Relaxed structures: P21/m V2O5(001) on Pmc21 AlGaN2(010) [wurtzite (10-10)]

3 cells of V2O5(001) on 4 of AlGaN2(010), with [100] along [100]; the film is strained by +0.6% and −4.4% in the plane and +4.4% along its normal. The learned potential PET-MAD placed the film on the substrate, for up to three pairs of terminations. DFT then relaxed up to 6 Å on each side of the interface, with the rest of the substrate held and the rest of the film rigid, and the same atoms of each slab alone.

The interface (32 Al, 32 Ga, 64 N, 90 O and 36 V atoms), relaxed in r2SCAN+rVV10:
254
Lattice="6.2829 0 0 0 10.1755 0 0 0 57.6" pbc="T T F"
N 0 1.965 7.016
N 3.142 1.965 7.016
N 0 7.053 7.016
N 3.142 7.053 7.016
Ga 0 0.17 7.23
Ga 3.141 0.17 7.23
Ga 0 5.258 7.23
Ga 3.141 5.258 7.23
Al 1.572 2.531 7.779
Al 4.713 2.531 7.779
Al 1.572 7.619 7.779
Al 4.713 7.619 7.779
N 1.571 4.422 7.885
N 4.713 4.422 7.885
N 1.571 9.51 7.885
N 4.713 9.51 7.885
N 1.57 1.895 9.62
N 4.712 1.895 9.62
N 1.57 6.983 9.62
N 4.712 6.983 9.62
Al 1.571 0.012 9.704
Al 4.712 0.012 9.704
Al 1.571 5.1 9.704
Al 4.712 5.1 9.704
Ga -0.001 2.53 10.548
Ga 3.141 2.53 10.548
N 0 4.499 10.53
N 3.141 4.499 10.53
Ga -0.001 7.618 10.548
Ga 3.141 7.618 10.548
N 0 9.587 10.53
N 3.141 9.587 10.53
Ga 0 0.002 12.388
Ga 3.142 0.002 12.388
N 0 1.963 12.417
N 3.142 1.963 12.417
Ga 0 5.09 12.388
Ga 3.142 5.09 12.388
N 0 7.051 12.417
N 3.142 7.051 12.417
Al 1.571 2.544 13.289
Al 4.712 2.544 13.289
N 1.571 4.433 13.326
N 4.712 4.433 13.326
Al 1.571 7.632 13.289
Al 4.712 7.632 13.289
N 1.571 9.52 13.326
N 4.712 9.52 13.326
Al 1.571 0 15.091
Al 4.712 0 15.091
N 1.571 1.889 15.054
N 4.712 1.889 15.054
Al 1.571 5.088 15.091
Al 4.712 5.088 15.091
N 1.571 6.976 15.054
N 4.712 6.976 15.054
Ga 0 2.546 15.992
Ga 3.142 2.546 15.992
N 0 4.507 15.963
N 3.142 4.507 15.963
Ga 0 7.634 15.992
Ga 3.142 7.634 15.992
N 0 9.595 15.963
N 3.142 9.595 15.963
Ga 0 0.002 17.823
Ga 3.142 0.002 17.823
Ga 0 5.09 17.823
Ga 3.142 5.09 17.823
N 0 1.963 17.852
N 3.142 1.963 17.852
N 0 7.051 17.852
N 3.142 7.051 17.852
Al 1.571 2.544 18.724
Al 4.712 2.544 18.724
Al 1.571 7.632 18.724
Al 4.712 7.632 18.724
N 1.571 4.433 18.761
N 4.712 4.433 18.761
N 1.571 9.52 18.761
N 4.712 9.52 18.761
Al 1.571 0 20.526
Al 4.712 0 20.526
N 1.571 1.889 20.489
N 4.712 1.889 20.489
Al 1.571 5.088 20.526
Al 4.712 5.088 20.526
N 1.571 6.976 20.489
N 4.712 6.976 20.489
Ga 0 2.546 21.428
Ga 3.142 2.546 21.428
N 0 4.507 21.398
N 3.142 4.507 21.398
Ga 0 7.634 21.428
Ga 3.142 7.634 21.428
N 0 9.595 21.398
N 3.142 9.595 21.398
Ga 0.001 0 23.256
N 3.141 1.955 23.287
N 6.28 1.958 23.291
Ga 3.141 5.077 23.27
Ga 6.282 5.084 23.258
N 3.14 7.043 23.284
N 6.279 7.048 23.284
Ga 3.142 10.168 23.265
Al 1.574 2.548 24.141
Al 4.704 2.55 24.144
Al 1.573 7.636 24.133
Al 4.704 7.636 24.138
N 1.565 4.432 24.176
N 4.717 4.433 24.178
N 1.568 9.524 24.176
N 4.717 9.524 24.177
N 1.572 1.864 25.944
N 4.72 6.95 25.933
N 1.552 6.95 25.919
N 4.702 1.866 25.956
Al 1.541 5.068 26.007
Al 4.741 5.066 26.011
Al 1.545 10.155 26.008
Al 4.752 10.156 26.005
Ga 6.281 2.673 26.633
Ga 6.28 7.766 26.617
N 3.153 9.478 26.585
N 3.141 4.492 26.659
Ga 3.131 2.648 26.75
N 0.001 4.476 26.804
Ga 3.131 7.623 26.762
N 0.005 9.569 26.803
O 3.023 6.926 28.586
O 3.018 2.43 28.683
O 2.779 9.835 28.966
O 5.199 2.939 30.138
V 3.304 6.464 30.126
O 5.179 6.456 30.097
V 3.333 2.936 30.197
O 3.267 4.7 30.199
O 5.184 9.784 30.221
V 3.321 9.786 30.436
O 1.458 2.997 30.925
O 1.439 6.407 30.851
O 3.329 1.307 31.101
O 3.324 8.071 31.057
O 1.413 9.778 31.156
V 6.216 3.007 31.528
V 6.199 6.391 31.472
V 6.15 9.783 31.648
O 5.839 1.341 32.14
O 5.926 4.711 32.062
O 5.836 8.037 32.128
O 3.964 3.128 32.473
O 3.944 6.254 32.467
O 4.069 9.772 32.665
V 3.727 1.342 33.116
V 3.728 8.026 33.11
V 3.787 4.692 33.3
O 2.211 1.308 33.7
O 0.364 3.022 33.735
O 2.211 8.074 33.695
O 2.245 4.675 33.837
O 0.383 6.384 33.758
O 0.284 9.788 33.791
V 0.317 1.344 34.449
V 0.406 4.72 34.445
O 4.733 1.414 34.504
O 4.731 7.955 34.499
V 0.317 8.087 34.452
O 4.789 4.686 34.633
O 0.674 1.362 35.974
O 2.999 2.896 36.04
O 0.674 4.754 35.974
O 2.999 6.288 36.04
O 0.674 8.145 35.974
O 2.999 9.68 36.04
O 5.186 2.986 37.472
O 5.186 6.378 37.472
O 5.186 9.77 37.472
V 3.327 2.962 37.579
V 3.327 6.354 37.579
V 3.327 9.746 37.579
O 3.292 1.292 38.262
O 1.409 3.063 38.279
O 3.292 4.684 38.262
O 1.409 6.455 38.279
O 3.292 8.076 38.262
O 1.409 9.847 38.279
V 6.183 2.968 38.872
V 6.183 6.36 38.872
V 6.183 9.751 38.872
O 5.88 1.274 39.443
O 5.88 4.665 39.443
O 5.88 8.057 39.443
O 4.049 2.987 39.869
O 4.049 6.379 39.869
O 4.049 9.77 39.869
V 3.741 1.293 40.442
V 3.741 4.685 40.442
V 3.741 8.077 40.442
O 2.236 1.194 41.036
O 2.236 4.585 41.036
O 2.236 7.977 41.036
O 0.353 2.966 41.053
O 0.353 6.358 41.053
O 0.353 9.75 41.053
V 0.308 1.296 41.737
V 0.308 4.688 41.737
V 0.308 8.08 41.737
O 4.734 1.274 41.846
O 4.734 4.666 41.846
O 4.734 8.058 41.846
O 0.637 1.362 43.277
O 2.961 2.896 43.342
O 0.637 4.754 43.277
O 2.961 6.288 43.342
O 0.637 8.145 43.277
O 2.961 9.68 43.342
O 5.149 2.986 44.774
O 5.149 6.378 44.774
O 5.149 9.77 44.774
V 3.287 2.943 44.87
V 3.287 6.334 44.87
V 3.287 9.726 44.87
O 3.259 1.268 45.541
O 3.259 4.66 45.541
O 3.259 8.052 45.541
O 1.38 2.983 45.609
O 1.38 6.375 45.609
O 1.38 9.767 45.609
V 6.14 2.981 46.166
V 6.14 6.373 46.166
V 6.14 9.765 46.166
O 5.835 1.284 46.738
O 5.835 4.675 46.738
O 5.835 8.067 46.738
O 4.023 2.975 47.212
O 4.023 6.367 47.212
O 4.023 9.759 47.212
V 3.736 1.279 47.796
V 3.736 4.671 47.796
V 3.736 8.063 47.796
O 2.213 1.281 48.356
O 0.326 2.974 48.391
O 2.213 4.672 48.356
O 0.326 6.365 48.391
O 2.213 8.064 48.356
O 0.326 9.757 48.391
V 0.306 1.271 49.074
V 0.306 4.662 49.074
V 0.306 8.054 49.074
O 4.711 1.28 49.192
O 4.711 4.672 49.192
O 4.711 8.064 49.192
O 0.677 1.265 50.584
O 0.677 4.657 50.584
O 0.677 8.049 50.584

The strained slab of P21/m V2O5(001) alone (90 O and 36 V atoms), relaxed in r2SCAN+rVV10:
126
Lattice="6.2829 0 0 0 10.1755 0 0 0 35.84" pbc="T T F"
O 2.864 2.998 7.032
O 2.863 6.392 7.03
O 2.864 9.786 7.031
O 5.136 3.004 8.417
O 5.134 6.396 8.415
O 5.136 9.788 8.417
V 3.262 3.001 8.537
V 3.259 6.393 8.535
V 3.261 9.785 8.537
O 3.235 1.306 9.22
O 3.233 4.698 9.218
O 3.233 8.089 9.218
O 1.356 3.004 9.266
O 1.355 6.395 9.263
O 1.356 9.787 9.265
V 6.111 3.006 9.822
V 6.109 6.397 9.819
V 6.111 9.789 9.821
O 5.808 1.31 10.394
O 5.808 4.702 10.394
O 5.808 8.093 10.394
O 4.014 3.001 10.848
O 4.014 6.393 10.848
O 4.014 9.784 10.849
V 3.699 1.304 11.42
V 3.699 4.696 11.421
V 3.7 8.088 11.421
O 2.172 1.305 11.978
O 0.3 3.014 12.04
O 2.172 4.697 11.978
O 0.301 6.406 12.041
O 2.172 8.087 11.978
O 0.3 9.797 12.04
V 0.272 1.333 12.72
V 0.273 4.725 12.72
V 0.273 8.117 12.72
O 4.688 1.302 12.816
O 4.688 4.694 12.817
O 4.688 8.086 12.817
O 0.618 1.37 14.245
O 0.618 4.762 14.245
O 0.618 8.154 14.245
O 2.942 2.905 14.31
O 2.942 6.296 14.31
O 2.942 9.688 14.31
O 5.13 2.994 15.742
O 5.13 6.386 15.742
O 5.13 9.778 15.742
V 3.271 2.97 15.849
V 3.271 6.362 15.849
V 3.271 9.754 15.849
O 3.235 1.301 16.532
O 1.353 3.071 16.549
O 3.235 4.692 16.532
O 1.353 6.463 16.549
O 3.235 8.084 16.532
O 1.353 9.855 16.549
V 6.127 2.976 17.142
V 6.127 6.368 17.142
V 6.127 9.76 17.142
O 5.823 1.282 17.713
O 5.823 4.674 17.713
O 5.823 8.066 17.713
O 3.993 2.995 18.139
O 3.993 6.387 18.139
O 3.993 9.779 18.139
V 3.685 1.302 18.712
V 3.685 4.693 18.712
V 3.685 8.085 18.712
O 2.179 1.202 19.306
O 0.296 2.975 19.323
O 2.179 4.594 19.306
O 0.296 6.366 19.323
O 2.179 7.986 19.306
O 0.296 9.758 19.323
V 0.252 1.304 20.007
V 0.252 4.696 20.007
V 0.252 8.088 20.007
O 4.678 1.283 20.116
O 4.678 4.674 20.116
O 4.678 8.066 20.116
O 0.58 1.37 21.547
O 0.58 4.762 21.547
O 0.58 8.154 21.547
O 2.905 2.905 21.612
O 2.905 6.296 21.612
O 2.905 9.688 21.612
O 5.093 2.994 23.044
O 5.093 6.386 23.044
O 5.093 9.778 23.044
V 3.23 2.951 23.14
V 3.23 6.343 23.14
V 3.23 9.735 23.14
O 3.203 1.277 23.811
O 3.203 4.669 23.811
O 3.203 8.06 23.811
O 1.323 2.991 23.879
O 1.323 6.383 23.879
O 1.323 9.775 23.879
V 6.083 2.989 24.436
V 6.083 6.381 24.436
V 6.083 9.773 24.436
O 5.779 1.292 25.008
O 5.779 4.684 25.008
O 5.779 8.075 25.008
O 3.967 2.983 25.482
O 3.967 6.375 25.482
O 3.967 9.767 25.482
V 3.68 1.287 26.066
V 3.68 4.679 26.066
V 3.68 8.071 26.066
O 2.157 1.289 26.626
O 2.157 4.681 26.626
O 2.157 8.073 26.626
O 0.27 2.982 26.661
O 0.27 6.374 26.661
O 0.27 9.765 26.661
V 0.249 1.279 27.344
V 0.249 4.671 27.344
V 0.249 8.063 27.344
O 4.655 1.288 27.462
O 4.655 4.68 27.462
O 4.655 8.072 27.462
O 0.621 1.273 28.855
O 0.621 4.665 28.855
O 0.621 8.057 28.855
